Relaxed structures: amorphous Fe49Co40Nb11

A learned potential made each cell by melting and quenching, and DFT then relaxed it at 0 K.

A cell of the glass, with its volume free (Co39Fe48Nb11), relaxed in r2SCAN:
98
Lattice="10.6377 0 0 0 10.6377 0 0 0 10.6377" pbc="T T T"
Co 9.317 0.055 0.066
Co 6.139 2.061 0.086
Fe 3.92 3.251 0.217
Co 1.159 5.454 0.215
Nb 5.534 8.375 0.229
Co 5.243 5.919 0.33
Co 7.702 4.617 0.375
Co 2.191 1.576 0.468
Co 8.496 8.439 0.569
Fe 9.616 6.275 0.673
Fe 7.059 10.529 0.778
Co 10.024 3.927 0.954
Nb 4.272 0.411 1.265
Co 8.297 2.369 1.398
Fe 7.209 6.643 1.494
Fe 1.792 9.973 1.489
Co 0.16 1.047 1.604
Co 3.494 8.281 1.624
Fe 1.556 3.408 1.652
Nb 3.182 5.451 1.853
Fe 1.199 7.458 1.975
Co 10.143 9.23 2.132
Nb 6.094 4.291 2.28
Fe 6.216 1.469 2.441
Fe 8.721 0.412 2.71
Co 7.444 8.769 2.718
Fe 3.86 2.969 2.765
Co 8.611 4.791 2.79
Fe 9.225 7.243 2.849
Fe 0.273 5.422 2.961
Fe 5.072 7.153 2.96
Co 5.348 9.551 2.951
Co 2.181 1.434 3.142
Fe 10.353 2.685 3.164
Fe 7.899 2.613 3.723
Nb 2.932 9.169 3.793
Fe 0.479 10.632 3.794
Co 6.972 6.39 3.906
Fe 4.367 0.808 4.002
Co 2.626 6.605 4.028
Fe 1.859 4.141 4.133
Co 4.486 4.934 4.252
Fe 0.551 7.956 4.336
Co 5.644 2.683 4.514
Fe 9.144 9.237 4.645
Nb 6.905 0.255 4.662
Co 7.22 4.427 5.029
Fe 9.41 1.174 5.065
Fe 9.072 6.554 5.055
Fe 6.804 8.357 5.184
Co 0.962 2.039 5.251
Nb 9.663 3.903 5.316
Co 2.662 0.35 5.435
Fe 3.312 2.86 5.368
Co 0.831 5.924 5.548
Fe 4.693 6.992 5.625
Co 4.686 9.474 5.698
Fe 2.346 7.95 6.238
Co 3.11 5.335 6.261
Fe 7.422 2.168 6.381
Fe 4.737 1.373 6.519
Fe 5.412 4.039 6.493
Fe 6.935 6.185 6.504
Nb 0.602 10.255 6.453
Fe 1.248 3.854 6.815
Fe 10.488 7.885 6.756
Fe 8.627 10.38 6.816
Co 8.217 8.06 7.114
Fe 9.483 5.675 7.235
Fe 6.307 10.368 7.229
Co 2.148 1.704 7.396
Fe 3.335 10.148 7.648
Nb 9.994 2.132 7.702
Fe 5.791 8.122 7.733
Fe 7.676 4.168 7.788
Fe 3.598 3.565 7.993
Co 5.13 5.798 8.062
Nb 1.387 6.014 8.205
Co 3.595 7.531 8.206
Co 5.966 2.167 8.31
Co 1.457 8.654 8.449
Co 9.827 9.637 8.678
Fe 7.845 0.786 8.925
Co 9.927 7.266 9.098
Fe 1.163 0.422 9.215
Co 3.716 1.434 9.229
Fe 7.551 9.097 9.203
Fe 9.878 4.608 9.297
Nb 7.509 6.439 9.277
Fe 1.588 3.303 9.441
Co 5.485 10.56 9.427
Fe 5.808 4.113 9.529
Co 8.23 2.89 9.646
Co 3.42 5.287 9.617
Fe 3.077 9.702 10.02
Co 10.383 2.087 10.249
Fe 2.477 7.363 10.386
Fe 0.409 8.768 10.568

A cell of the glass, with its volume free (Co41Fe50Nb11), relaxed in r2SCAN:
102
Lattice="10.7599 0 0 0 10.7599 0 0 0 10.7599" pbc="T T T"
Co 5.91 0.952 0.144
Co 1.116 9.524 0.344
Nb 3.117 0.553 0.583
Fe 6.745 3.366 0.556
Fe 0.627 1.481 0.738
Fe 7.574 9.77 0.676
Fe 9.301 2.949 0.825
Co 2.521 3.119 0.831
Fe 10.213 5.957 0.904
Co 4.517 4.46 1.061
Co 6.312 5.822 1.232
Fe 8.024 7.345 1.258
Co 10.098 8.409 1.35
Fe 3.398 8.854 1.298
Fe 2.127 5.323 1.574
Co 5.789 8.216 1.56
Fe 9.752 0.074 1.89
Fe 4.77 2.209 1.881
Co 0.286 3.857 2.024
Co 5.459 10.47 2.065
Co 1.63 7.604 2.158
Fe 8.384 4.702 2.331
Fe 4.262 6.489 2.325
Nb 7.507 1.459 2.454
Fe 1.964 2.015 2.709
Fe 1.39 10.07 2.66
Co 6.133 4.158 3.047
Co 8.051 9.352 2.956
Co 10.005 2.172 3.199
Fe 3.76 3.967 3.32
Fe 0.276 6.024 3.282
Co 8.813 6.868 3.329
Fe 3.596 0.384 3.424
Fe 6.534 7.477 3.585
Co 10.42 8.637 3.655
Nb 3.829 8.531 3.845
Co 2.577 5.931 3.958
Co 5.525 1.739 4.063
Fe 1.366 3.802 4.194
Co 9.597 4.466 4.325
Fe 6.098 10.017 4.269
Fe 4.924 5.985 4.591
Nb 9.934 0.03 4.717
Fe 1.244 1.426 4.821
Fe 7.631 3.069 4.837
Fe 1.486 7.712 4.813
Co 7.686 0.678 5.109
Fe 3.475 2.396 5.13
Fe 1.846 10.075 5.078
Co 10.007 6.798 5.303
Fe 8.171 8.64 5.303
Co 5.378 3.891 5.426
Nb 7.451 5.886 5.417
Fe 10.104 2.624 5.705
Co 4.328 10.637 5.689
Fe 5.605 8.101 5.818
Fe 3.137 4.898 5.989
Fe 0.504 5.036 6.056
Co 3.489 7.174 6.115
Co 0.005 8.908 6.234
Fe 5.759 1.721 6.459
Co 1.669 2.987 6.604
Co 9.022 4.517 6.817
Fe 6.486 10.172 6.79
Fe 2.769 1.031 7
Fe 0.295 0.573 7.21
Co 5.489 5.949 7.207
Nb 2.534 9.192 7.246
Fe 6.819 3.825 7.288
Fe 1.173 6.97 7.268
Nb 8.437 1.536 7.449
Co 9.423 7.284 7.375
Co 8.958 9.752 7.439
Fe 7.224 8.003 7.614
Nb 4.114 3.411 7.841
Co 10.647 3.332 7.952
Fe 1.736 4.845 8.208
Co 4.956 8.395 8.312
Fe 7.709 5.835 8.353
Co 3.506 6.45 8.361
Nb 4.494 0.35 8.615
Co 0.35 8.728 8.686
Co 10.193 5.664 8.823
Co 6.347 2.215 8.92
Co 2.076 2.433 9.147
Fe 7.113 10.115 9.095
Fe 1.595 0.184 9.189
Fe 8.505 3.565 9.246
Co 10.356 1.858 9.511
Fe 5.745 4.877 9.528
Fe 2.961 8.894 9.66
Fe 9.045 7.75 9.761
Nb 9.74 10.342 9.893
Co 3.117 4.716 10.002
Fe 6.552 7.419 9.959
Co 4.437 2.647 10.227
Nb 1.359 6.948 10.248
Fe 0.59 4.072 10.342
Co 8.102 1.365 10.423
Fe 5.178 9.47 10.487
Co 8.193 5.366 10.625
Fe 4.192 6.819 10.652

A cell of the glass, with its volume free (Co39Fe48Nb11), relaxed in r2SCAN:
98
Lattice="10.6264 0 0 0 10.6264 0 0 0 10.6264" pbc="T T T"
Fe 0.855 5.313 0.038
Nb 4.227 2.274 0.147
Fe 6.515 6.517 0.314
Co 10.581 7.757 0.348
Fe 3.535 5.006 0.442
Fe 10.14 3.47 0.613
Fe 0.567 0.932 0.786
Co 4.138 7.333 0.892
Fe 6.207 3.196 1.061
Co 1.788 9.268 1.145
Fe 8.019 4.657 1.328
Fe 8.415 7.861 1.286
Nb 4.282 10.117 1.453
Nb 8.524 1.769 1.562
Co 1.865 6.691 1.678
Fe 7.133 9.988 1.677
Co 2.557 1.447 1.926
Fe 10.026 5.948 1.92
Co 5.595 5.274 2.01
Fe 9.747 9.917 2.061
Nb 1.557 3.85 2.203
Co 5.979 7.966 2.188
Co 5.857 1.265 2.282
Co 0.338 8.069 2.797
Fe 4.223 3.145 2.948
Co 3.559 5.684 2.904
Co 10.607 1.658 3.106
Fe 3.33 8.181 3.091
Fe 9.509 4.028 3.212
Fe 7.513 6.038 3.229
Co 7.079 3.462 3.274
Nb 1.709 10.317 3.53
Fe 7.973 0.433 3.566
Co 1.185 5.893 3.767
Fe 7.759 8.523 3.797
Fe 5.71 9.897 3.92
Fe 3.946 0.828 4.067
Fe 5.346 7.37 4.246
Co 2.082 2.277 4.276
Fe 6.066 1.792 4.542
Co 8.824 2.244 4.665
Nb 5.414 4.784 4.731
Nb 9.615 6.617 4.709
Fe 2.661 4.374 4.758
Nb 9.892 9.773 4.794
Fe 1.39 8.028 4.951
Co 3.195 6.701 5.078
Fe 0.131 3.891 5.292
Fe 8.152 4.42 5.405
Fe 3.697 9.144 5.594
Fe 0.323 1.396 5.67
Fe 7.163 6.621 5.704
Fe 7.768 0.418 5.978
Co 6.224 8.922 5.951
Co 2.767 1.011 6.086
Fe 4.263 2.918 6.215
Co 6.856 2.711 6.43
Fe 1.101 5.885 6.445
Co 8.402 8.448 6.451
Fe 1.318 9.891 6.471
Co 4.956 6.987 6.605
Fe 5.252 0.553 6.693
Fe 3.466 5.248 6.872
Co 10.602 8.098 6.868
Co 1.768 3.315 6.969
Co 9.387 2.518 7.086
Co 9.216 6.068 7.212
Fe 5.812 4.804 7.291
Co 2.558 7.716 7.555
Fe 9.635 10.417 7.597
Co 7.942 4.282 7.93
Co 4.915 8.823 7.88
Co 3.066 10.192 7.902
Fe 1.111 1.27 8.071
Fe 7.174 9.694 8.093
Co 7.689 1.238 8.244
Co 3.474 1.867 8.243
Fe 6.931 6.904 8.22
Fe 10.51 4.096 8.467
Co 5.832 2.576 8.558
Co 2.062 5.251 8.721
Fe 0.305 6.78 8.706
Co 3.938 4.013 8.79
Co 8.961 8.209 8.848
Fe 4.434 6.558 9.03
Co 4.975 0.266 9.159
Nb 0.823 9.447 9.204
Fe 9.798 1.615 9.477
Fe 6.098 4.607 9.762
Co 3.607 8.997 9.847
Co 8.064 3.154 9.902
Fe 1.729 2.978 9.954
Nb 8.851 5.821 9.95
Co 2.554 0.526 10.122
Fe 2.218 7.248 10.077
Nb 6.241 8.801 10.225
Fe 8.868 10.078 10.352
Fe 6.753 0.984 10.464

A cell of the glass, with its volume free (Co41Fe50Nb11), relaxed in r2SCAN:
102
Lattice="10.7581 0 0 0 10.7581 0 0 0 10.7581" pbc="T T T"
Nb 7.26 8.349 0.173
Co 5.643 10.643 0.248
Fe 0.969 8.363 0.256
Co 2.7 3.536 0.379
Co 9.706 7.069 0.443
Co 1.238 5.951 0.783
Co 2.982 9.804 0.826
Fe 7.849 5.663 0.884
Co 8.084 0.448 1.006
Fe 5.72 4.382 1.017
Fe 9.579 9.381 1.012
Fe 0.49 3.345 1.194
Co 3.82 5.594 1.205
Fe 4.819 8.537 1.348
Fe 6.392 2.005 1.435
Co 8.576 3.305 1.462
Co 2.198 1.164 1.89
Fe 10.351 1.233 1.987
Fe 4.5 0.416 2.197
Fe 5.922 6.591 2.238
Fe 0.979 9.838 2.179
Nb 2.664 7.543 2.459
Nb 4.095 3.127 2.584
Co 2.097 4.822 2.616
Nb 10.045 5.22 2.612
Fe 8.383 7.378 2.618
Fe 0.023 7.674 2.587
Nb 6.863 9.692 2.772
Fe 8.138 1.554 3.127
Co 1.283 2.759 3.344
Nb 6.984 4.187 3.293
Co 3.018 9.808 3.41
Fe 9.55 10.184 3.384
Fe 5.9 1.548 3.831
Fe 5.01 8.187 3.84
Fe 9.764 2.999 3.923
Co 0.926 0.513 4.044
Fe 4.372 5.588 4.072
Co 3.246 1.419 4.217
Fe 1.703 6.223 4.352
Fe 6.979 6.82 4.483
Fe 0.941 8.665 4.618
Fe 2.642 3.904 4.847
Fe 7.491 0.091 4.941
Co 10.125 6.746 4.883
Fe 8.757 8.597 4.888
Fe 4.861 10.395 4.923
Fe 4.897 3.095 5.235
Co 0.375 4.529 5.231
Fe 8.68 4.983 5.186
Fe 9.582 1.01 5.352
Fe 3.222 7.817 5.412
Co 7.454 2.661 5.489
Fe 2.529 10.344 5.692
Fe 6.273 4.857 5.792
Co 6.465 8.96 5.896
Nb 1.345 2.076 6.145
Fe 5.256 6.985 6.302
Co 0.272 10.226 6.34
Fe 9.716 3.129 6.428
Fe 3.847 1.402 6.633
Fe 1.47 6.32 6.732
Co 7.93 6.888 6.714
Fe 6.14 0.746 6.784
Nb 3.696 4.786 6.872
Fe 10.356 7.938 6.876
Co 1.917 8.65 7.226
Nb 8.625 9.878 7.161
Fe 4.41 9.45 7.296
Co 7.82 4.317 7.404
Co 9.873 5.616 7.418
Co 8.046 1.72 7.717
Co 0.959 4.133 7.746
Fe 5.675 3.001 7.752
Co 10.363 1.124 8.045
Fe 2.002 0.44 8.074
Co 5.932 5.528 8.121
Fe 3.686 7.114 8.247
Co 6.436 7.794 8.299
Fe 3.184 2.785 8.597
Co 9.523 3.297 8.641
Fe 6.677 9.999 8.722
Co 4.578 0.62 8.791
Co 0.195 9.539 8.754
Fe 0.919 7.114 8.982
Fe 9.135 8.082 9.091
Co 7.995 6.092 9.249
Fe 2.615 9.348 9.338
Fe 2.244 5.152 9.416
Fe 0.99 2.472 9.581
Co 4.476 4.604 9.612
Co 6.869 1.325 9.66
Co 4.826 8.833 9.741
Fe 8.953 10.645 9.662
Nb 7.259 3.733 9.906
Nb 10.231 4.908 10.161
Co 2.915 1.069 10.403
Co 5.625 6.52 10.361
Co 9.6 1.991 10.536
Co 4.831 2.4 10.455
Co 0.699 0.19 10.564
Co 3.166 7.282 10.556
